Relaxed structures: Fm-3m Cu(100) on Fm-3m RbF(100)

5 cells of Cu(100) on 2 of RbF(100), with [031] along [001]; the film is strained by −1.0% and −1.0% in the plane and +1.3% along its normal. The learned potential PET-MAD placed the film on the substrate, for up to three pairs of terminations. DFT then relaxed up to 6 Å on each side of the interface, with the rest of the substrate held and the rest of the film rigid, and the same atoms of each slab alone.

The interface (Cu35F14Rb14), relaxed in r2SCAN+rVV10:
63
Lattice="3.9514 3.9514 0 -3.9514 3.9514 0 0 0 44.8" pbc="T T F"
Rb 0 0.001 7.155
F 1.975 1.975 7.208
Rb 0 3.952 7.155
F 1.975 5.926 7.208
F 0.001 0.005 9.93
F 0.001 3.956 9.93
Rb -1.966 1.984 9.96
Rb -1.966 5.936 9.96
Rb 0 0 12.755
F -1.976 1.976 12.755
F 1.976 1.976 12.755
Rb 0 3.951 12.755
F 0 0 15.549
Rb -1.976 1.976 15.549
Rb 1.976 1.976 15.549
F 0 3.951 15.549
Rb 0 0 18.343
F -1.976 1.976 18.343
F 1.976 1.976 18.343
Rb 0 3.951 18.343
Rb -1.972 1.974 21.086
F 0.006 3.948 21.152
Rb -1.972 5.92 21.188
F 0.002 7.898 21.153
F -1.968 1.979 23.711
Rb -3.947 3.95 23.998
Rb 0.004 3.954 23.997
F 1.975 1.981 24.561
Cu 1.964 1.99 26.753
Cu -0.426 2.781 27.06
Cu -2.78 3.552 27.06
Cu 2.752 4.38 27.058
Cu 0.4 5.15 27.061
Cu 0.412 1.208 28.752
Cu -1.989 1.99 28.803
Cu 1.18 3.54 28.752
Cu -1.207 4.392 28.753
Cu -0.44 6.724 28.751
Cu 1.962 1.99 30.575
Cu -0.408 2.786 30.563
Cu -2.785 3.573 30.562
Cu 2.758 4.36 30.563
Cu 0.381 5.146 30.563
Cu 0.381 1.2 32.366
Cu -1.989 1.991 32.366
Cu 1.172 3.571 32.366
Cu -1.199 4.362 32.366
Cu -0.409 6.732 32.366
Cu 1.962 1.991 34.144
Cu -0.409 2.781 34.144
Cu -2.779 3.572 34.144
Cu 2.753 4.362 34.144
Cu 0.382 5.152 34.144
Cu 0.38 1.198 35.942
Cu 1.17 3.569 35.942
Cu -1.201 4.359 35.942
Cu 1.961 5.94 35.942
Cu -0.41 6.73 35.942
Cu 1.961 1.988 37.685
Cu -0.409 2.778 37.685
Cu -2.78 3.568 37.685
Cu 2.752 4.359 37.685
Cu 0.381 5.149 37.685

The strained slab of Fm-3m Cu(100) alone (Cu35), relaxed in r2SCAN+rVV10:
35
Lattice="3.9514 3.9514 0 -3.9514 3.9514 0 0 0 24" pbc="T T F"
Cu 1.96 1.992 6.643
Cu -0.411 2.782 6.643
Cu -2.781 3.572 6.643
Cu 2.751 4.363 6.643
Cu 0.38 5.153 6.643
Cu 0.38 1.202 8.396
Cu -1.991 1.992 8.396
Cu 1.17 3.572 8.396
Cu -1.201 4.363 8.396
Cu -0.411 6.734 8.396
Cu 1.96 1.992 10.2
Cu -0.41 2.783 10.199
Cu -2.781 3.573 10.199
Cu 2.751 4.363 10.199
Cu 0.38 5.153 10.199
Cu 0.38 1.202 12.001
Cu -1.991 1.992 12.001
Cu 1.17 3.573 12.001
Cu -1.2 4.363 12.001
Cu -0.41 6.734 12.001
Cu 1.961 1.993 13.78
Cu -0.41 2.783 13.78
Cu -2.781 3.573 13.78
Cu 2.751 4.364 13.78
Cu 0.38 5.154 13.78
Cu 0.379 1.2 15.578
Cu 1.169 3.571 15.578
Cu -1.202 4.361 15.578
Cu 1.959 5.942 15.578
Cu -0.412 6.732 15.578
Cu 1.96 1.989 17.32
Cu -0.411 2.78 17.32
Cu -2.781 3.57 17.32
Cu 2.751 4.36 17.32
Cu 0.38 5.151 17.32
